Relaxed structures from a DFT study of BN adsorbed on Mo(110)

They can include metastable forms and reference structures, such as a clean host or a free molecule. Learned potentials proposed many of the starting structures, and made any amorphous part.

A slab (BMo64N), relaxed in rev-vdW-DF2 with the first 32 atoms held:
66
Lattice="10.9074 0 0 -3.6358 10.2836 0 0 0 22.5" pbc="T T F"
Mo 0 0 6
Mo 2.727 0 6
Mo 5.454 0 6
Mo 8.181 0 6
Mo -0.909 2.571 6
Mo 1.818 2.571 6
Mo 4.545 2.571 6
Mo 7.272 2.571 6
Mo -1.818 5.142 6
Mo 0.909 5.142 6
Mo 3.636 5.142 6
Mo 6.363 5.142 6
Mo -2.727 7.713 6
Mo 0 7.713 6
Mo 2.727 7.713 6
Mo 5.454 7.713 6
Mo 0.909 1.285 8.226
Mo 3.636 1.285 8.226
Mo 6.363 1.285 8.226
Mo 9.089 1.285 8.226
Mo 0 3.856 8.226
Mo 2.727 3.856 8.226
Mo 5.454 3.856 8.226
Mo 8.181 3.856 8.226
Mo -0.909 6.427 8.226
Mo 1.818 6.427 8.226
Mo 4.545 6.427 8.226
Mo 7.272 6.427 8.226
Mo -1.818 8.998 8.226
Mo 0.909 8.998 8.226
Mo 3.636 8.998 8.226
Mo 6.363 8.998 8.226
Mo 0.921 5.163 10.436
Mo 4.529 10.265 10.436
Mo 2.728 -0.001 10.455
Mo 5.449 0 10.464
Mo 10.9 0.004 10.477
Mo 1.812 2.576 10.477
Mo 4.542 2.57 10.453
Mo 7.269 2.565 10.478
Mo 9.994 2.574 10.481
Mo -1.813 5.146 10.478
Mo 3.638 5.139 10.462
Mo 6.364 5.141 10.458
Mo -2.726 7.715 10.453
Mo -0.002 7.717 10.464
Mo 2.727 7.713 10.467
Mo 5.457 7.712 10.462
Mo 9.057 1.247 12.633
Mo 3.632 1.294 12.61
Mo 6.347 1.289 12.597
Mo 0.026 3.9 12.633
Mo 2.762 3.859 12.597
Mo 5.436 3.858 12.614
Mo -0.918 6.441 12.597
Mo 1.81 6.413 12.589
Mo 4.534 6.435 12.602
Mo 7.264 6.443 12.614
Mo -1.827 8.999 12.61
Mo 0.911 8.997 12.595
Mo 3.647 9.011 12.589
Mo 6.372 8.965 12.597
Mo 0.969 1.243 12.684
Mo 8.094 3.917 12.702
N -0.326 2.159 13.956
B 9.458 2.953 14.089

A slab (BMo64N), relaxed in rev-vdW-DF2 with the first 32 atoms held:
66
Lattice="10.9074 0 0 -3.6358 10.2836 0 0 0 22.5" pbc="T T F"
Mo 0 0 6
Mo 2.727 0 6
Mo 5.454 0 6
Mo 8.181 0 6
Mo -0.909 2.571 6
Mo 1.818 2.571 6
Mo 4.545 2.571 6
Mo 7.272 2.571 6
Mo -1.818 5.142 6
Mo 0.909 5.142 6
Mo 3.636 5.142 6
Mo 6.363 5.142 6
Mo -2.727 7.713 6
Mo 0 7.713 6
Mo 2.727 7.713 6
Mo 5.454 7.713 6
Mo 0.909 1.285 8.226
Mo 3.636 1.285 8.226
Mo 6.363 1.285 8.226
Mo 9.089 1.285 8.226
Mo 0 3.856 8.226
Mo 2.727 3.856 8.226
Mo 5.454 3.856 8.226
Mo 8.181 3.856 8.226
Mo -0.909 6.427 8.226
Mo 1.818 6.427 8.226
Mo 4.545 6.427 8.226
Mo 7.272 6.427 8.226
Mo -1.818 8.998 8.226
Mo 0.909 8.998 8.226
Mo 3.636 8.998 8.226
Mo 6.363 8.998 8.226
Mo 0.922 5.154 10.444
Mo 6.349 5.153 10.445
Mo -3.606 10.27 10.431
Mo 4.524 10.269 10.449
Mo 2.73 0.008 10.465
Mo 5.441 0.004 10.463
Mo -0.905 2.578 10.475
Mo 1.812 2.578 10.487
Mo 4.548 2.561 10.484
Mo 7.261 2.56 10.483
Mo -1.814 5.147 10.469
Mo 3.627 5.139 10.451
Mo -2.724 7.717 10.45
Mo -0.001 7.716 10.472
Mo 2.727 7.715 10.468
Mo 5.454 7.711 10.45
Mo 9.213 1.133 12.548
Mo 0.951 1.24 12.641
Mo 3.694 1.304 12.615
Mo 2.682 3.856 12.627
Mo 5.352 3.937 12.597
Mo 8.046 3.977 12.625
Mo -0.916 6.429 12.591
Mo 1.795 6.396 12.589
Mo 4.532 6.426 12.607
Mo 7.254 6.452 12.609
Mo -1.817 9.025 12.601
Mo 3.627 8.991 12.575
Mo 6.386 8.96 12.603
Mo 0.942 9.051 12.602
Mo -0.07 3.784 12.713
Mo 6.492 1.415 12.766
N 8.047 2.236 13.946
B 9.34 2.808 14.05
